Relaxed structures from a DFT study of F2 adsorbed on Si(100)-(2×1), with one OH and one H on each dimer, and every OH on the same side of the row

They can include metastable forms and reference structures, such as a clean host or a free molecule. Learned potentials proposed many of the starting structures, and made any amorphous part.

A slab (F2H24O4Si56), relaxed in r2SCAN+rVV10 with the first 32 atoms held:
86
Lattice="10.8715 0 0 0 10.8715 0 0 0 28" pbc="T T F"
H 0.806 0.806 5.006
H 6.239 0.804 5
H 1.912 1.912 5.006
H 7.35 1.914 5
H 3.524 3.524 5.006
H 8.957 3.522 5
H 4.63 4.63 5.006
H 10.068 4.632 5
H 0.804 6.239 5
H 6.242 6.242 5.006
H 7.348 7.348 5.006
H 1.914 7.35 5
H 3.522 8.957 5
H 8.959 8.959 5.006
H 4.632 10.068 5
H 10.066 10.066 5.006
Si 0 0 5.928
Si 5.436 0 5.928
Si 2.718 2.718 5.928
Si 8.154 2.718 5.928
Si 0 5.436 5.928
Si 5.436 5.436 5.928
Si 2.718 8.154 5.928
Si 8.154 8.154 5.928
Si 4.077 1.359 7.287
Si 9.513 1.359 7.287
Si 1.359 4.077 7.287
Si 6.795 4.077 7.287
Si 4.077 6.795 7.287
Si 9.513 6.795 7.287
Si 1.359 9.513 7.287
Si 6.795 9.513 7.287
Si 8.129 0.026 8.645
Si 5.456 2.698 8.648
Si 10.869 2.732 8.645
Si 8.161 5.419 8.639
Si 2.693 5.461 8.647
Si 0.021 8.133 8.64
Si 5.423 8.156 8.644
Si 2.734 10.866 8.641
Si 4.072 4.08 9.931
Si 9.512 9.511 9.917
Si 1.386 1.379 9.964
Si 9.512 4.077 10.035
Si 6.777 6.765 9.96
Si 4.078 9.513 10.034
Si 6.793 1.365 10.084
Si 1.354 6.798 10.08
Si 8.161 8.137 11.236
Si 0.009 10.865 11.238
Si 2.755 2.749 11.311
Si 5.409 5.394 11.305
Si 10.837 5.431 11.446
Si 2.725 8.185 11.442
Si 5.421 10.847 11.444
Si 8.179 2.738 11.451
Si 9.574 1.277 12.707
Si 1.359 4.015 12.722
Si 4.141 6.784 12.715
Si 9.441 6.857 12.729
Si 6.871 9.441 12.696
Si 1.296 9.583 12.721
Si 4.026 1.388 12.752
Si 6.768 4.138 12.759
Si 10.377 8.65 13.925
Si 8.664 10.344 13.93
Si 2.207 0.497 13.957
H 6.774 1.389 14.048
Si 0.47 2.195 13.954
Si 5.718 2.44 14.004
Si 2.728 5.421 13.994
Si 7.652 5.959 13.97
Si 5.937 7.682 13.956
F 3.658 4.492 14.923
O 1.733 6.282 14.978
H 10.708 8.329 15.344
H 2.552 0.121 15.361
H 8.029 5.606 15.371
O 10.769 2.531 15.48
H 2.107 7.022 15.465
O 5.417 8.133 15.467
O 8.184 10.647 15.496
F 5.419 2.725 15.552
H 5.982 8.756 15.937
H 8.656 0.472 15.962
H 0.452 3.075 16.047

A slab (F2H24O4Si56), relaxed in r2SCAN+rVV10 with the first 32 atoms held:
86
Lattice="10.8715 0 0 0 10.8715 0 0 0 28" pbc="T T F"
H 0.806 0.806 5.006
H 6.239 0.804 5
H 1.912 1.912 5.006
H 7.35 1.914 5
H 3.524 3.524 5.006
H 8.957 3.522 5
H 4.63 4.63 5.006
H 10.068 4.632 5
H 0.804 6.239 5
H 6.242 6.242 5.006
H 7.348 7.348 5.006
H 1.914 7.35 5
H 3.522 8.957 5
H 8.959 8.959 5.006
H 4.632 10.068 5
H 10.066 10.066 5.006
Si 0 0 5.928
Si 5.436 0 5.928
Si 2.718 2.718 5.928
Si 8.154 2.718 5.928
Si 0 5.436 5.928
Si 5.436 5.436 5.928
Si 2.718 8.154 5.928
Si 8.154 8.154 5.928
Si 4.077 1.359 7.287
Si 9.513 1.359 7.287
Si 1.359 4.077 7.287
Si 6.795 4.077 7.287
Si 4.077 6.795 7.287
Si 9.513 6.795 7.287
Si 1.359 9.513 7.287
Si 6.795 9.513 7.287
Si 8.142 0.017 8.641
Si 10.855 2.73 8.642
Si 2.706 5.453 8.641
Si 5.419 8.166 8.642
Si 5.45 2.696 8.653
Si 8.175 5.421 8.653
Si 0.015 8.132 8.653
Si 2.74 10.857 8.653
Si 1.374 1.389 9.951
Si 4.047 4.062 9.951
Si 6.81 6.824 9.951
Si 9.483 9.498 9.952
Si 6.806 1.351 10.068
Si 9.52 4.065 10.069
Si 1.37 6.786 10.069
Si 4.084 9.501 10.07
Si 5.466 5.407 11.233
Si 0.03 10.842 11.234
Si 2.624 2.811 11.323
Si 8.059 8.246 11.323
Si 8.191 2.678 11.488
Si 0.007 5.429 11.457
Si 2.755 8.115 11.488
Si 5.443 10.864 11.457
Si 9.626 1.241 12.726
Si 3.979 1.456 12.681
Si 6.762 4.108 12.714
Si 4.19 6.677 12.726
Si 9.414 6.892 12.681
Si 1.326 9.544 12.715
Si 1.237 4.202 13.119
Si 6.671 9.636 13.12
Si 2.281 0.432 13.956
Si 5.005 3.153 13.957
Si 7.717 5.867 13.956
Si 10.439 8.59 13.957
Si 0.569 2.093 14.052
Si 3.345 4.862 14.056
Si 6.005 7.526 14.053
Si 8.777 10.299 14.056
F 0.425 5.022 14.397
F 5.852 10.451 14.398
H 2.699 0.029 15.33
H 5.407 2.738 15.332
H 8.135 5.463 15.33
H 10.841 8.175 15.332
O 0.162 2.377 15.626
O 3.062 5.253 15.633
O 5.598 7.81 15.626
O 8.496 10.693 15.633
H 7.604 0.138 15.813
H 10.727 3.272 15.806
H 2.173 5.577 15.812
H 5.287 8.704 15.805

A slab (F2H24O4Si56), relaxed in r2SCAN+rVV10 with the first 32 atoms held:
86
Lattice="10.8715 0 0 0 10.8715 0 0 0 28" pbc="T T F"
H 0.806 0.806 5.006
H 6.239 0.804 5
H 1.912 1.912 5.006
H 7.35 1.914 5
H 3.524 3.524 5.006
H 8.957 3.522 5
H 4.63 4.63 5.006
H 10.068 4.632 5
H 0.804 6.239 5
H 6.242 6.242 5.006
H 7.348 7.348 5.006
H 1.914 7.35 5
H 3.522 8.957 5
H 8.959 8.959 5.006
H 4.632 10.068 5
H 10.066 10.066 5.006
Si 0 0 5.928
Si 5.436 0 5.928
Si 2.718 2.718 5.928
Si 8.154 2.718 5.928
Si 0 5.436 5.928
Si 5.436 5.436 5.928
Si 2.718 8.154 5.928
Si 8.154 8.154 5.928
Si 4.077 1.359 7.287
Si 9.513 1.359 7.287
Si 1.359 4.077 7.287
Si 6.795 4.077 7.287
Si 4.077 6.795 7.287
Si 9.513 6.795 7.287
Si 1.359 9.513 7.287
Si 6.795 9.513 7.287
Si 8.129 0.026 8.645
Si 5.455 2.698 8.648
Si 10.869 2.732 8.645
Si 8.161 5.419 8.639
Si 2.693 5.461 8.647
Si 0.021 8.133 8.64
Si 5.423 8.156 8.644
Si 2.734 10.866 8.641
Si 4.072 4.079 9.931
Si 9.511 9.511 9.917
Si 1.387 1.379 9.963
Si 9.512 4.077 10.035
Si 6.777 6.765 9.96
Si 4.078 9.513 10.034
Si 6.793 1.365 10.084
Si 1.354 6.798 10.08
Si 8.161 8.138 11.237
Si 0.01 10.865 11.236
Si 2.755 2.749 11.312
Si 5.41 5.394 11.304
Si 10.837 5.431 11.446
Si 2.726 8.184 11.442
Si 5.421 10.847 11.445
Si 8.179 2.738 11.45
Si 9.575 1.277 12.704
Si 1.358 4.015 12.724
Si 4.142 6.783 12.713
Si 9.441 6.857 12.731
Si 6.871 9.441 12.699
Si 1.296 9.582 12.72
Si 4.026 1.388 12.752
Si 6.768 4.137 12.759
Si 10.377 8.65 13.925
Si 8.665 10.345 13.931
Si 2.207 0.496 13.956
H 6.775 1.389 14.046
Si 0.469 2.192 13.953
Si 5.719 2.439 14.004
Si 2.728 5.421 13.994
Si 7.652 5.959 13.971
Si 5.936 7.681 13.956
F 3.656 4.493 14.925
O 1.735 6.288 14.975
H 10.71 8.33 15.344
H 2.552 0.121 15.36
H 8.028 5.605 15.371
O 10.765 2.521 15.48
H 2.11 7.032 15.455
O 5.411 8.129 15.467
O 8.192 10.655 15.497
F 5.422 2.725 15.552
H 5.976 8.747 15.942
H 8.665 0.483 15.957
H 0.451 3.051 16.056
